Relaxed structures: Pt3Cd on amorphous HfSiO4

The learned potential PET-MAD made the oxide and the electrode by melting and quenching. DFT then relaxed the atoms toward forces of 0.1 eV/Å.

A periodic stack of oxide and electrode (Cd18Hf19O76Pt55Si19), relaxed in r2SCAN:
187
Lattice="10.5 0 0 0 10.5 0 0 0 26.9753" pbc="T T T"
O 5.484 3.34 0.034
O 3.443 7.952 0.021
Si 3.899 3.662 0.087
O 7.458 4.988 0.104
O 3.464 5.235 0.099
Si 6.634 6.41 0.063
Si 3.03 9.517 0.205
Si 7.08 3.417 0.324
O 7.519 7.672 0.47
O 0.204 5.968 0.815
Si 3.849 6.604 0.892
Si 10.489 9.949 0.875
O 6.801 10.322 0.891
O 1.646 9.728 1.12
O 4.085 10.307 1.149
O 5.43 6.428 1.171
O 3.414 2.959 1.467
O 9.739 8.747 1.586
O 7.662 2.886 1.714
O 10.372 0.77 1.81
O 0.188 3.265 1.777
Si 5.513 10.458 1.914
Hf 7.848 8.722 2.121
O 3.055 6.715 2.26
Hf 0.437 5.014 2.55
O 5.514 1.244 2.834
Hf 9.231 2.365 2.789
O 5.72 9.128 2.891
Hf 1.539 0.535 3.058
Si 3.392 3.236 3.053
O 8.298 0.023 3.331
O 2.266 4.375 3.288
O 7.668 7.218 3.345
O 2.995 1.787 3.733
O 9.504 4.227 3.792
O 4.721 3.609 3.888
O 0.249 1.539 4.247
Hf 3.126 6.203 4.193
O 0.971 6.425 4.169
O 1.468 9.618 4.214
O 5.126 6.462 4.515
O 8.081 2.231 4.7
Si 7.993 0.564 4.828
Hf 4.979 1.506 4.763
Si 7.744 6.895 4.919
Hf 5.244 8.661 4.856
O 3.326 8.013 4.969
O 6.485 0.139 5.236
O 7.409 5.348 5.341
O 9.232 7.352 5.32
O 4.014 10.342 5.356
Si 0.172 6.724 5.556
O 3.306 5.024 5.831
O 6.875 7.986 5.764
O 9.187 0.224 5.892
Si 0.023 1.182 5.862
Hf 8.904 3.912 5.865
Hf 5.3 4.787 5.851
Hf 2.301 9.289 6.114
O 5.356 2.77 6.248
O 10.393 5.285 6.268
O 10.313 2.627 6.526
O 1.02 7.752 6.458
O 1.274 0.476 6.577
Cd 1.758 4.623 7.404
Pt 6.065 7.839 7.836
Cd 3.015 0.932 8.316
Pt 7.792 3.764 8.289
Pt 5.443 2.492 8.425
Pt 5.638 5.284 8.352
Pt 3.616 8.769 8.487
Cd 8.506 6.368 8.752
Cd 0.934 8.126 8.838
Pt 5.776 10.342 8.8
Pt 8.238 1.198 8.943
Pt 8.184 9.021 9.025
Cd 10.271 3.122 9.198
Pt 3.166 6.168 9.19
Pt 3.11 3.39 9.358
Pt 0.53 5.694 9.764
Pt 5.433 7.329 10.244
Cd 10.232 9.97 10.478
Pt 2.476 9.944 10.628
Pt 4.375 1.401 10.761
Pt 6.863 2.506 10.791
Pt 4.9 4.747 10.972
Pt 7.579 5.039 10.972
Pt 7.163 10.356 11.139
Cd 1.609 2.002 11.296
Pt 9.31 1.796 11.517
Pt 2.249 4.699 11.486
Pt 7.587 7.724 11.575
Cd 3.155 7.445 11.652
Pt 10.026 4.4 11.847
Pt 10.132 7.205 11.818
Pt 5.319 9.066 12.642
Pt 3.949 3.128 12.877
Pt 9.041 9.632 12.947
Pt 5.886 1.156 13.032
Pt 5.55 6.418 12.954
Pt 1.3 9 12.98
Pt 3.191 0.394 13.116
Pt 6.553 3.815 13.123
Pt 8.407 5.811 13.524
Pt 1.543 6.3 13.481
Pt 0.489 1.066 13.627
Pt 1.368 3.562 13.777
Pt 8.325 1.641 13.941
Pt 3.709 5.175 14.602
Pt 10.04 7.743 14.687
Cd 3.707 7.949 14.663
Cd 7.078 8.181 14.686
Pt 4.967 10.415 15.145
Pt 10.399 5.101 15.211
Pt 6.325 5.411 15.279
Cd 3.181 2.164 15.387
Pt 6.078 2.383 15.444
Pt 8.352 3.678 15.568
Cd 9.081 10.184 15.611
Cd 1.441 9.641 15.673
Pt 0.304 2.375 16.069
Pt 1.979 4.457 16.594
Pt 8.535 6.358 16.576
Pt 4.685 4.205 16.923
Pt 0.762 6.908 16.979
Pt 3.399 6.641 17.106
Pt 8.057 1.606 17.229
Pt 6.029 7.161 17.241
Pt 6.863 9.676 17.173
Pt 4.239 9.127 17.347
Pt 2.517 0.723 17.576
Pt 10.404 0.342 17.838
Cd 5.27 1.317 17.864
Cd 7.173 4.353 17.981
Cd 9.163 8.387 18.186
Cd 1.811 8.752 18.588
Cd 3.067 3.177 18.726
O 9.696 4.026 19.812
O 9.479 6.751 20.42
O 2.206 2.425 20.616
Si 8.922 5.194 20.612
O 10.368 1.116 20.688
O 7.337 4.996 20.751
Hf 0.307 2.992 21.108
O 8.002 0.244 21.619
O 4.21 3.712 21.574
O 6.394 2.312 21.911
Si 10.161 6.76 21.945
Si 9.491 0.727 21.986
Si 3.057 2.714 22.005
O 9.776 5.114 22.103
O 1.231 6.989 22.142
Hf 6.068 4.254 22.171
Si 6.79 0.882 22.5
O 9.49 2.332 22.596
O 5.588 10.335 22.642
O 1.73 3.494 22.72
O 9.309 7.73 22.883
O 3.404 1.527 23.048
O 10.166 10.289 23.07
O 4.93 5.561 23.29
O 6.817 7.356 23.366
O 2.243 9.416 23.401
O 7.341 4.175 23.728
Hf 2.229 7.397 23.819
Hf 4.061 10.266 23.891
O 7.513 1.222 23.985
O 4.25 7.967 24.024
Si 5.464 6.839 24.088
Si 8.212 7.76 24.091
Hf 8.654 3.015 24.401
Hf 1.52 3.469 24.733
Hf 0.767 10.216 24.688
O 0.624 1.721 24.792
O 1.715 5.623 24.772
O 7.97 9.171 24.831
O 0.83 8.006 25.127
O 10.137 4.195 25.229
O 8.755 6.684 25.163
O 5.366 0.046 25.399
O 5.838 6.558 25.633
Hf 7.204 0.193 25.782
O 3.102 3.05 25.813
O 2.705 10.206 25.761
Hf 0.015 6.186 25.873
O 7.766 2.381 26.183
O 10.044 10.22 26.346

A periodic stack of oxide and electrode (Cd18Hf19O76Pt55Si19), relaxed in r2SCAN:
187
Lattice="10.5 0 0 0 10.5 0 0 0 26.7352" pbc="T T T"
Hf 5.922 2.908 0.049
Si 4.406 5.305 0.105
O 9.079 8.056 0.122
O 3.838 10.144 0.223
O 9.437 0.41 0.401
Si 1.839 6.711 0.36
O 5.62 6.235 0.536
O 6.062 8.775 0.485
Si 5.341 10.189 0.81
O 1.805 8.198 0.991
O 4.143 4.069 1.121
O 9.097 5.85 1.374
Hf 2.214 10.364 1.361
Si 5.732 7.522 1.498
O 0.365 3.494 1.598
O 6.672 3.695 1.72
O 2.076 5.809 1.736
Si 9.412 0.558 2.03
O 2.741 1.614 1.99
Hf 2.248 3.546 2.001
O 4.367 7.801 2.314
O 5.371 10.488 2.384
O 6.96 7.368 2.492
O 8.597 9.743 2.485
O 0.467 0.276 2.617
O 8.864 1.958 2.56
Hf 9.121 3.964 2.552
Hf 8.816 7.823 2.554
Hf 2.454 7.339 3.04
O 2.664 9.41 3.228
Si 6.18 4.052 3.266
O 0.446 7.603 3.445
O 5.319 5.438 3.451
O 5.262 2.847 3.824
O 2.299 3.697 3.924
O 7.604 4.228 3.966
O 10.124 4.824 4.035
Hf 4.824 9.643 4.111
Hf 1.474 0.18 4.492
O 8.744 7.924 4.542
O 3.245 6.479 4.613
Si 4.875 6.286 4.782
O 3.437 0.423 4.994
O 5.349 7.859 4.968
Si 10.295 7.908 4.955
O 5.938 0.19 5.279
O 1.047 1.867 5.352
Si 1.945 3.24 5.438
Hf 4.9 1.947 5.497
O 0.496 9.281 5.451
Si 10.202 5.083 5.635
O 0.029 6.679 5.975
O 5.471 5.492 6.069
O 3.32 2.987 6.246
O 1.036 4.341 6.2
O 8.869 4.663 6.407
O 6.338 2.629 6.657
Hf 7.012 4.473 6.99
Cd 5.594 8.012 7.343
Cd 6.847 0.59 7.799
Cd 3.289 5.413 8.101
Pt 2.901 8.195 8.174
Cd 9.409 7.548 8.347
Cd 0.636 1.463 8.47
Pt 7.258 6.057 9.105
Cd 3.642 2.069 9.152
Pt 4.621 10.002 9.154
Pt 0.667 9.407 9.255
Pt 7.753 3.408 9.456
Pt 1.464 3.853 9.475
Pt 7.106 8.749 9.488
Pt 8.829 0.319 9.655
Pt 5.314 4.302 9.736
Pt 1.237 6.706 9.689
Pt 4.88 7.066 9.854
Pt 9.584 5.254 10.12
Pt 6.276 1.37 10.385
Pt 9.9 2.578 10.681
Pt 2.716 8.722 10.726
Pt 3.148 5.265 11.026
Cd 9.352 8.573 11.249
Pt 2.059 2.155 11.59
Pt 3.999 0.282 11.711
Pt 0.266 0.291 11.805
Pt 6.999 7.114 11.756
Pt 4.488 2.912 11.853
Pt 0.743 4.359 12.072
Pt 6.396 9.644 12.147
Pt 8.244 1.087 12.239
Cd 7.88 3.944 12.257
Pt 5.424 5.205 12.496
Pt 1.634 6.886 12.467
Pt 4.368 7.666 12.511
Pt 9.408 6.326 12.685
Pt 2.116 9.498 13.185
Pt 5.932 1.475 13.511
Pt 3.132 1.437 13.996
Pt 0.53 2.408 14.024
Cd 3.155 4.435 14.044
Cd 7.884 8.241 14.149
Pt 9.865 10.453 14.3
Pt 0.568 5.288 14.516
Pt 0.268 7.927 14.483
Pt 8.373 2.43 14.564
Cd 4.792 9.502 14.589
Pt 5.828 3.868 14.723
Pt 5.628 6.639 14.759
Pt 2.954 7.296 14.803
Cd 8.207 5.3 15.021
Pt 7.279 0.09 15.379
Cd 1.516 0.065 16.015
Pt 4.85 1.486 16.067
Pt 2.35 2.716 16.216
Pt 10.15 3.561 16.287
Pt 9.372 8.833 16.53
Pt 2.13 5.361 16.741
Pt 9.427 1.007 16.818
Pt 6.407 8.43 16.848
Pt 10.125 6.273 16.877
Pt 6.964 3.049 17
Pt 1.662 8.023 17.036
Pt 4.184 6.972 17.105
Pt 6.495 5.742 17.207
Cd 4.414 3.982 17.443
Cd 3.857 9.65 17.647
Cd 6.556 0.475 18.009
Pt 8.653 4.635 18.242
Cd 0.768 2.422 18.417
Pt 8.304 7.306 18.421
Pt 8.596 2.017 19.064
Cd 9.158 9.793 19.09
O 4.316 0.325 19.938
O 4.845 3.028 20.019
O 2.215 2.03 20.149
Si 3.829 1.817 20.306
O 3.414 8.416 20.296
O 7.666 2.968 20.84
Si 3.311 7.087 21.147
O 2.112 5.991 21.197
O 4.744 6.319 21.307
Hf 8.491 1.258 21.64
Hf 5.963 3.119 21.698
Hf 4.052 9.79 21.746
O 3.921 1.683 21.987
O 8.393 9.805 21.996
Hf 1.608 1.754 22.081
O 5.89 9.094 22.128
O 10.237 1.671 22.309
O 6.742 5.039 22.469
Si 1.516 5.274 22.539
O 2.059 10.307 22.466
O 6.535 1.423 22.633
O 3.172 7.882 22.626
O 1.912 3.707 22.677
O 10.463 5.561 22.71
Si 5.294 5.722 22.703
Si 7.374 8.802 22.748
O 4.532 4.266 22.849
O 7.912 7.302 22.796
Hf 8.613 5.522 23.376
O 8.512 3.474 23.593
O 2.421 5.761 23.857
O 4.23 10.163 23.905
O 4.895 6.651 23.99
Si 3.314 7.127 24.099
O 2.048 1.752 24.215
Hf 5.956 0.494 24.354
Hf 3.474 3.422 24.358
O 7.258 9.29 24.366
Hf 2.1 10.039 24.499
O 0.142 9.602 24.636
O 8.229 1.047 24.689
O 4.891 2.141 24.881
Si 8.688 2.591 24.924
O 2.654 8.219 25.043
O 8.685 5.882 25.302
O 10.246 2.627 25.4
O 4.922 4.425 25.574
Hf 9.001 9.764 25.611
Si 1.24 2.169 25.66
O 7.671 3.181 26.047
O 2.243 3.362 26.076
O 1.492 0.693 26.308
O 3.18 6.206 26.281
O 0.52 6.305 26.29
O 6.132 0.822 26.633
Si 9.42 6.463 26.616

A periodic stack of oxide and electrode (Cd18Hf19O76Pt55Si19), relaxed in r2SCAN:
187
Lattice="10.5 0 0 0 10.5 0 0 0 27.5113" pbc="T T T"
O 9.374 3.45 0.011
Si 8.979 8.739 0.23
O 2.053 3.042 0.441
O 5.694 7.669 0.415
O 8.63 10.326 0.511
Hf 7.633 4.074 0.682
O 1.421 0.247 0.83
O 4.469 1.625 1.061
Hf 0.262 4.269 1.098
O 2.762 7.748 1.157
O 8.735 7.837 1.527
O 7.269 2.061 1.555
Si 7.752 0.482 1.69
Hf 4.878 8.849 1.756
Hf 2.327 1.616 1.873
O 5.872 4.335 1.994
O 8.909 4.944 1.954
O 6.361 10.196 1.979
O 0.752 6.114 2.249
O 0.565 2.701 2.446
Si 2.117 7.011 2.493
O 3.455 10.073 2.703
Hf 5.472 2.465 2.756
O 8.732 0.438 3.029
O 3.506 2.865 3.105
O 3.348 6.131 3.077
Hf 9.169 6.637 3.07
O 5.406 7.808 3.342
O 1.542 8.364 3.306
Hf 5.276 5.688 3.622
O 1.68 0.776 3.828
O 7.282 6.315 3.778
Si 2.337 9.712 3.842
Hf 10.364 2.027 4.239
O 8.816 8.447 4.152
O 5.098 1.355 4.415
Si 8.77 10.039 4.427
O 8.629 2.894 4.504
O 6.121 3.807 4.451
O 9.8 5.771 4.823
Hf 6.79 7.968 5.034
Hf 3.161 2.402 5.105
O 9.935 0.297 5.219
O 7.334 10.075 5.17
O 1.125 3.126 5.3
O 2.783 9.406 5.333
Si 7.381 3.361 5.415
O 5.206 6.476 5.57
O 3.46 4.193 5.673
O 2.238 6.638 5.693
O 5.278 9.031 5.88
Hf 5.697 0.506 6.195
Si 8.974 5.826 6.218
Hf 1.591 4.964 6.334
Hf 3.63 7.884 6.344
O 6.921 2.174 6.425
O 7.863 4.607 6.355
O 8.032 7.149 6.465
O 3.977 1.469 6.658
O 10.229 5.659 7.248
Cd 5.303 5.112 7.418
Pt 10.366 1.045 8.014
Pt 2.548 1.659 8.108
Pt 0.642 9.158 8.439
Pt 2.83 4.441 8.63
Pt 3.198 9.562 8.58
Pt 7.573 7.716 8.664
Cd 7.216 2.013 8.76
Pt 2.352 7.066 8.77
Pt 5.958 10.001 8.785
Pt 4.958 7.503 8.881
Pt 0.669 3.233 9.134
Pt 10.166 6.826 9.074
Pt 8.592 10.02 9.173
Pt 5.133 3.526 9.676
Pt 4.266 1.033 9.997
Pt 9.116 4.517 10.023
Pt 6.627 5.626 10.02
Pt 1.364 0.782 10.305
Pt 9.372 1.861 10.469
Pt 3.802 5.876 10.673
Pt 1.105 5.273 10.875
Pt 10.464 8.794 10.89
Pt 2.765 3.145 11.139
Pt 6.692 8.229 11.088
Cd 2.663 8.589 11.285
Pt 7.298 3.267 11.42
Pt 8.826 6.735 11.359
Cd 7.631 0.25 11.784
Pt 4.987 10.033 12.088
Pt 5.039 2.178 12.234
Pt 5.379 4.798 12.534
Pt 0.036 0.377 12.642
Pt 2.718 0.723 12.585
Pt 4.728 7.416 12.709
Cd 9.603 4.719 12.92
Pt 0.804 7.003 12.924
Pt 2.755 5.151 13.05
Pt 9.136 8.652 13.146
Pt 1.064 2.808 13.181
Pt 8.854 2.215 13.455
Pt 7.337 6.528 13.628
Pt 6.628 9.055 13.978
Pt 6.431 1.277 14.237
Pt 7.114 3.981 14.383
Cd 4.009 9.646 14.609
Cd 4.279 3.207 14.701
Cd 1.016 9.312 14.672
Pt 2.672 7.099 14.899
Pt 5.056 5.919 15.049
Pt 2.274 1.299 15.126
Cd 9.599 6.864 15.173
Cd 8.784 10.389 15.221
Cd 1.316 4.544 15.291
Pt 10.301 2.179 15.761
Pt 7.109 7.517 16.302
Pt 7.603 2.31 16.457
Pt 9.119 4.5 16.52
Pt 6.302 10.24 16.538
Pt 4.529 8.04 16.871
Cd 6.416 4.778 17.073
Pt 3.645 0.134 17.168
Pt 3.139 2.864 17.16
Pt 2.01 8.471 17.186
Pt 9.891 8.734 17.229
Pt 0.639 6.212 17.348
Pt 1.005 0.499 17.442
Cd 3.321 5.623 17.396
Cd 5.494 1.942 18.003
Cd 8.836 0.609 18.096
Cd 0.65 3.438 18.096
Cd 8.618 6.537 18.314
Cd 6.501 8.708 18.672
O 0.578 4.42 20.451
O 8.885 6.408 20.74
O 7.491 9.262 20.723
O 8.575 3.773 20.859
O 3.102 3.149 20.96
Si 9.635 4.973 21.085
O 5.437 0.441 21.437
Si 1.875 4.091 21.46
O 7.921 1.343 21.573
O 6.085 3.254 21.573
Si 6.987 0.012 21.661
Si 7.645 2.927 21.878
O 2.386 5.552 21.948
Hf 4.545 2.174 22.034
Hf 7.976 7.749 22.062
O 9.965 5.111 22.631
O 1.251 3.279 22.735
O 6.325 6.966 22.705
O 2.297 8.095 22.764
O 7.342 9.748 23.11
Si 2.417 6.553 23.22
O 2.613 1.15 23.279
O 8.014 3.3 23.421
O 9.308 7.471 23.469
O 3.75 3.331 23.653
Si 2.233 2.655 23.843
Hf 2.75 9.693 23.821
O 5.694 1.643 23.863
Si 10.008 6.064 23.92
O 3.913 6.364 23.896
Si 5.525 6.442 24.033
O 1.119 6.226 24.213
O 4.619 9.476 24.217
O 6.163 4.918 24.28
Si 7.683 4.249 24.707
Hf 6.181 10.429 24.691
O 8.929 5.282 24.913
O 1.694 2.99 25.306
Hf 5.021 3.169 25.298
O 5.974 7.293 25.316
O 1.959 9.426 25.47
O 7.04 3.346 25.922
O 4.038 1.595 26.006
O 3.767 4.315 26.273
O 6.167 0.417 26.614
Si 2.219 3.921 26.588
O 7.918 8.271 26.569
Si 6.708 7.189 26.8
O 1.195 5.092 26.979
O 7.206 5.696 27.107
Si 4.67 0.723 27.221
O 10.486 8.544 27.243
Hf 1.847 9.124 27.436
O 3.949 9.814 27.498
